Relaxed structures from a DFT study of the aqueous cleavage of the Ga-N bond of Ga(OH)2(H2O)-NHGa(OH)2(H2O) (a cluster model of GaN) by Cl⁻; 3 further explicit waters

They can include metastable forms and fragments. Learned potentials proposed many of the starting structures.

The reactants' complex (1 Cl, 2 Ga, 15 H, 1 N and 9 O atoms, charge -1, singlet), relaxed in B3LYP-D4 in a continuum of water:
28
pbc="F F F"
O -3.167 0.777 1.004
Ga -1.333 0.696 0.979
O -0.505 1.88 2.116
O -0.876 -1.101 1.543
N -0.644 0.901 -0.843
Ga 0.975 -0.001 -1.511
O 0.647 -1.815 -1.764
O 1.497 0.705 -3.141
O 2.271 0.212 -0.176
Cl -3.527 -0.552 -1.894
O -1.556 -2.563 -0.476
O 1.937 2.627 1.11
O 1.688 -1.285 1.932
H -3.497 0.388 0.167
H -0.562 1.615 3.046
H 0.116 -1.22 1.727
H -1.144 -1.758 0.807
H -0.525 1.905 -1.018
H 0.635 -2.045 -2.705
H 1.684 1.654 -3.076
H 1.986 -0.711 1.167
H 3.163 0.038 -0.514
H 2.143 1.799 0.619
H -0.738 -2.357 -1.013
H -1.425 0.604 -1.451
H 1.071 2.418 1.533
H -2.255 -2.012 -0.902
H 1.941 -0.801 2.733

The products' complex (1 Cl, 2 Ga, 15 H, 1 N and 9 O atoms, charge -1, singlet), relaxed in B3LYP-D4 in a continuum of water:
28
pbc="F F F"
O -0.915 1.321 3.227
Ga -1.123 0.725 1.487
O -2.875 0.323 0.994
O -0.283 1.988 0.439
N -0.234 -1.043 1.278
Ga 0.567 -0.224 -2.532
O -0.463 1.283 -2.223
O 2.289 0.272 -2.053
O -0.126 -1.628 -1.521
Cl 0.517 -0.82 -4.698
O 2.56 -0.602 2.147
O 2.384 1.462 0.402
O -2.863 -1.293 -1.239
H -1.369 0.746 3.86
H -3.409 1.122 0.877
H -0.39 1.769 -0.519
H 1.426 1.712 0.487
H 0.727 -1.011 1.659
H -1.396 1.118 -2.423
H 2.924 -0.449 -2.178
H -0.169 -1.314 0.276
H 0.207 -2.498 -1.787
H 2.548 0.187 1.54
H 2.588 -0.228 3.04
H 2.42 1.019 -0.484
H -0.743 -1.783 1.769
H -2.897 -0.699 -0.451
H -1.901 -1.454 -1.375

An intermediate (1 Cl, 2 Ga, 15 H, 1 N and 9 O atoms, charge -1, singlet), relaxed in B3LYP-D4 in a continuum of water:
28
pbc="F F F"
O -1.794 -0.987 0.755
Ga -1.932 -0.234 -0.95
O -3.671 0.355 -1.159
O -1.28 -1.348 -2.294
N -0.636 1.252 -1.022
Ga -0.067 2.098 0.662
O 1.729 2.547 0.55
O -0.259 0.929 2.076
O 0.42 -2.564 1.114
Cl -1.357 3.909 0.923
O 2.97 0.201 -0.21
O 1.306 -1.725 -1.4
O 1.998 -0.586 2.331
H -2.645 -1.302 1.094
H -3.85 0.613 -2.075
H -0.42 -2.051 1.011
H -1.747 -2.196 -2.333
H -1.008 1.975 -1.647
H 1.881 3.286 -0.058
H -0.872 0.214 1.792
H 0.426 -1.586 -1.828
H 1.003 -1.96 1.628
H 2.526 1.068 -0.045
H 2.327 -0.349 -0.712
H 0.209 0.899 -1.483
H 1.063 -2.109 -0.524
H 1.206 0.013 2.305
H 2.473 -0.365 1.499
